Relaxed crystal structures

KNaMgO2 (C2/c), relaxed in r2SCAN:
{"group": "C2/c", "cell": {"a": 7.004, "b": 9.735, "c": 5.477, "beta": 126.01}, "sites": [["K", "4e", 0, 0.1302, 0.25], ["Na", "4e", 0, 0.7759, 0.25], ["Mg", "4e", 0, 0.4943, 0.25], ["O", "8f", 0.1763, 0.3929, 0.1291]]}

NaV2O4 (P21/m), relaxed in r2SCAN:
{"group": "P2_1/m", "cell": {"a": 4.917, "b": 5.963, "c": 5.843, "beta": 105.18}, "sites": [["Na", "2e", 0.3117, 0.25, 0.4987], ["V", "2a", 0, 0, 0], ["V", "2e", 0.5204, 0.25, 0.0192], ["O", "4f", 0.3901, -0.005, 0.1858], ["O", "2e", 0.8947, 0.25, 0.193], ["O", "2e", 0.1251, 0.25, 0.8328]]}

NaVTeO6 (Ima2), relaxed in r2SCAN:
{"group": "Ima2", "cell": {"a": 7.112, "b": 9.71, "c": 7.241}, "sites": [["Te", "4a", 0, 0, 0], ["V", "4b", 0.25, 0.236, 0.2875], ["Na", "4a", 0, 0.5, 0.0168], ["O", "4b", 0.25, 0.9195, 0.0026], ["O", "4b", 0.25, 0.3237, 0.9994], ["O", "8c", 0.064, 0.124, 0.1945], ["O", "8c", 0.0649, 0.1262, 0.8094]]}

NaVTeO6 (P1), no spin, relaxed in r2SCAN:
{"group": "P1", "cell": {"a": 7.025, "b": 7.061, "c": 7.033, "alpha": 119.71, "beta": 92.53, "gamma": 117.21}, "sites": [["Te", "1a", 0, 0, 0], ["Te", "1a", 0.0001, 0.5021, 0.4985], ["V", "1a", 0.5248, 0.5425, 0.485], ["V", "1a", 0.0527, 0.0408, 0.5151], ["Na", "1a", 0.5083, -0.0034, 0.4436], ["Na", "1a", -0.0412, 0.4831, -0.0095], ["O", "1a", 0.9213, 0.2549, 0.1651], ["O", "1a", 0.0783, 0.745, 0.8317], ["O", "1a", 0.3166, 0.2426, 0.5694], ["O", "1a", 0.6706, 0.7484, 0.4248], ["O", "1a", 0.3121, 0.2501, 0.1904], ["O", "1a", 0.0598, 0.1239, 0.808], ["O", "1a", 0.0672, 0.7498, 0.4276], ["O", "1a", 0.3139, 0.6279, 0.5603], ["O", "1a", 0.9402, 0.8757, 0.1906], ["O", "1a", 0.6887, 0.7496, 0.8029], ["O", "1a", 0.6854, 0.3754, 0.433], ["O", "1a", 0.9346, 0.25, 0.5648]]}

Na2V3O6 (Cm), relaxed in r2SCAN:
{"group": "Cm", "cell": {"a": 4.941, "b": 8.989, "c": 5.785, "beta": 106.04}, "sites": [["V", "2a", 0.02, 0, 0.005], ["V", "4b", -0.0126, 0.3354, -0.0207], ["Na", "4b", 0.1704, 0.3388, 0.4971], ["O", "2a", 0.4038, 0, 0.19], ["O", "4b", 0.3871, 0.3272, 0.1711], ["O", "2a", 0.6139, 0, 0.8068], ["O", "4b", 0.6015, 0.3339, 0.7941]]}

Na2LiVO4 (I-4), relaxed in r2SCAN:
{"group": "I-4", "cell": {"a": 5.003, "c": 8.249}, "sites": [["V", "2a", 0, 0, 0], ["Na", "2b", 0, 0, 0.5], ["Li", "2c", 0, 0.5, 0.25], ["Na", "2d", 0, 0.5, 0.75], ["O", "8g", 0.1721, 0.2248, 0.1173]]}
